Relaxed structures: Hg0.6875Zn0.1875Mg0.125S0.0625Te0.9375/Zn0.375Cd0.625Te on CdTe(110)

Each layer is strained to the substrate's lattice, and an alloy is one quasirandom cell.

Bulk Hg0.6875Zn0.1875Mg0.125S0.0625Te0.9375, strained in its (110) plane (11 Hg, 2 Mg, 1 S, 15 Te and 3 Zn atoms), relaxed in r2SCAN+rVV10:
32
Lattice="9.232 0 0 0 13.056 0 0 0 8.8973" pbc="T T T"
Te 6.938 4.758 1.02
Hg 4.665 6.551 1.046
Te 6.951 11.323 1.029
Hg 9.186 0.018 1.086
Te 2.31 4.932 1.103
Hg 9.198 6.539 1.05
Te 2.312 11.496 1.113
Hg 4.703 13.011 1.063
Hg 2.251 3.199 3.345
Te 4.605 1.602 3.356
Mg 6.936 3.16 3.362
Te 0.016 8.172 3.38
Te 4.569 8.24 3.353
Hg 6.925 9.79 3.426
Te 9.215 1.49 3.5
Hg 2.252 9.949 3.496
Te 6.956 4.806 5.618
Te 2.296 4.962 5.573
Hg 4.672 6.509 5.587
Mg 9.192 6.487 5.589
S 2.18 11.57 5.6
Zn 0.198 12.884 5.608
Hg 4.498 12.933 5.604
Te 7.042 11.492 5.673
Te 9.146 1.598 7.642
Zn 6.949 3.194 7.73
Te 9.126 8.294 7.713
Te 4.709 8.362 7.735
Zn 6.948 9.835 7.734
Hg 2.268 9.889 7.68
Te 4.703 1.72 7.761
Hg 2.261 3.188 7.781

Bulk Zn0.375Cd0.625Te, strained in its (110) plane (Zn0.375Cd0.625Te), relaxed in r2SCAN+rVV10:
{"group": "Pm", "cell": {"a": 9.232, "b": 8.8, "c": 13.056, "beta": 90.0}, "sites": [["Cd", "1a", 0.0037, 0, 0.002], ["Cd", "1a", 0.4947, 0, 0.4919], ["Cd", "1a", 0.4961, 0, 0.0025], ["Cd", "1b", 0.4966, 0.5, 0.002], ["Cd", "2c", 0.2458, 0.2556, 0.7422], ["Cd", "2c", 0.754, 0.2549, 0.2505], ["Cd", "2c", 0.755, 0.2554, 0.744], ["Te", "1a", 0.2367, 0, 0.3685], ["Te", "1a", 0.2502, 0, 0.8723], ["Te", "1a", 0.7497, 0, 0.8772], ["Te", "1a", 0.7617, 0, 0.3813], ["Te", "1b", 0.2369, 0.5, 0.8828], ["Te", "1b", 0.2496, 0.5, 0.3775], ["Te", "1b", 0.7495, 0.5, 0.39], ["Te", "1b", 0.7631, 0.5, 0.8874], ["Te", "2c", 0.0013, 0.2501, 0.6101], ["Te", "2c", 0.0121, 0.2612, 0.1301], ["Te", "2c", 0.4881, 0.2502, 0.1391], ["Te", "2c", 0.4996, 0.2617, 0.6192], ["Zn", "1a", 0.0033, 0, 0.493], ["Zn", "1b", 0.003, 0.5, 0.4936], ["Zn", "1b", 0.004, 0.5, 0.005], ["Zn", "1b", 0.4966, 0.5, 0.4945], ["Zn", "2c", 0.2463, 0.2547, 0.2541]]}

A superlattice of the two layers (20 Cd, 22 Hg, 4 Mg, 2 S, 62 Te and 18 Zn atoms), relaxed in r2SCAN:
128
Lattice="9.232 0 0 0 13.056 0 0 0 35.394" pbc="T T T"
Te 2.299 4.783 1.009
Hg 4.622 13.04 1.03
Hg 0.012 0.021 1.12
Hg 0.022 6.474 1.103
Te 6.939 11.417 1.101
Hg 4.583 6.474 1.193
Te 2.304 11.414 1.189
Te 6.923 4.842 1.317
Hg 2.256 3.161 3.341
Te 4.61 1.566 3.388
Te 0.02 8.168 3.391
Te 4.553 8.241 3.421
Hg 6.92 9.79 3.45
Mg 6.943 3.102 3.509
Te 9.226 1.458 3.568
Hg 2.242 9.95 3.618
Te 2.299 4.947 5.561
Hg 4.689 6.483 5.639
Mg 9.209 6.496 5.614
Hg 4.502 12.917 5.646
Te 6.982 4.799 5.71
Te 7.048 11.46 5.729
S 2.182 11.556 5.696
Zn 0.198 12.866 5.676
Te 9.146 1.584 7.706
Te 4.706 1.71 7.801
Hg 2.26 3.188 7.787
Zn 6.953 3.185 7.807
Te 4.716 8.324 7.803
Te 9.128 8.258 7.771
Hg 2.272 9.843 7.758
Zn 6.95 9.812 7.796
Hg 9.193 0.001 10.043
Te 6.94 4.736 9.989
Te 2.314 4.893 10.044
Hg 4.664 6.521 10.019
Hg 9.207 6.505 10.016
Te 6.956 11.302 9.983
Hg 4.713 13.001 10
Te 2.321 11.481 10.059
Te 4.615 1.573 12.307
Mg 6.946 3.118 12.296
Hg 2.261 3.18 12.309
Te 0.02 8.151 12.343
Te 4.567 8.208 12.325
Hg 6.921 9.76 12.376
Hg 2.253 9.927 12.425
Te 9.223 1.464 12.463
Te 6.989 4.799 14.506
Te 2.296 4.944 14.541
S 2.184 11.541 14.531
Hg 4.689 6.486 14.568
Mg 9.212 6.497 14.57
Te 7.048 11.439 14.641
Zn 0.2 12.864 14.575
Hg 4.507 12.917 14.569
Te 9.142 1.557 16.643
Zn 6.958 3.225 16.642
Hg 2.262 9.843 16.586
Te 4.703 1.758 16.689
Zn 6.963 9.818 16.742
Hg 2.231 3.214 16.794
Te 9.136 8.206 16.78
Te 4.705 8.3 16.768
Te 6.929 5.018 18.666
Zn 9.214 0.043 18.822
Zn 4.638 6.531 18.797
Te 7.043 11.488 18.835
Te 2.203 11.595 18.82
Cd 4.654 0.01 18.9
Zn 9.212 6.513 18.863
Te 2.305 5.072 18.959
Te 0.101 1.725 20.895
Cd 6.956 3.32 20.938
Te 4.62 8.087 20.946
Cd 2.267 9.698 20.928
Te 4.504 1.853 21.047
Zn 2.268 3.353 21.018
Cd 6.963 9.711 21.046
Te 9.23 7.979 21.086
Cd 0.043 0.063 23.207
Cd 4.562 0.06 23.244
Te 7.029 4.989 23.215
Cd 4.557 6.424 23.247
Te 2.304 11.4 23.2
Te 6.919 11.499 23.244
Te 2.178 4.819 23.273
Zn 0.03 6.444 23.269
Te 0.008 7.992 25.447
Te 0.11 1.712 25.527
Te 4.502 1.831 25.452
Zn 2.271 3.329 25.5
Cd 6.958 3.29 25.472
Te 4.611 8.114 25.527
Cd 2.266 9.723 25.473
Cd 6.97 9.741 25.478
Cd 4.588 0.041 27.648
Zn 0.037 0.081 27.63
Te 2.308 4.959 27.635
Te 6.915 5.108 27.641
Zn 0.025 6.458 27.634
Zn 4.586 6.498 27.628
Te 2.189 11.54 27.646
Te 7.046 11.603 27.638
Te 0.11 1.725 29.722
Te 4.609 8.118 29.724
Te 4.502 1.841 29.838
Zn 2.272 3.34 29.777
Cd 6.958 3.299 29.819
Te 0.009 7.985 29.821
Cd 2.263 9.723 29.82
Cd 6.972 9.734 29.793
Cd 0.034 0.049 32.016
Cd 4.57 0.049 32.028
Te 2.188 4.829 32.008
Zn 0.029 6.444 32.006
Cd 4.565 6.43 32.002
Te 6.919 11.496 32.021
Te 7.027 4.991 32.084
Te 2.303 11.413 32.085
Te 0 8.041 34.133
Zn 2.277 3.288 34.205
Cd 6.945 9.73 34.236
Te 0.091 1.757 34.283
Te 4.505 1.8 34.251
Cd 6.928 3.306 34.348
Te 4.619 8.113 34.271
Cd 2.286 9.7 34.344
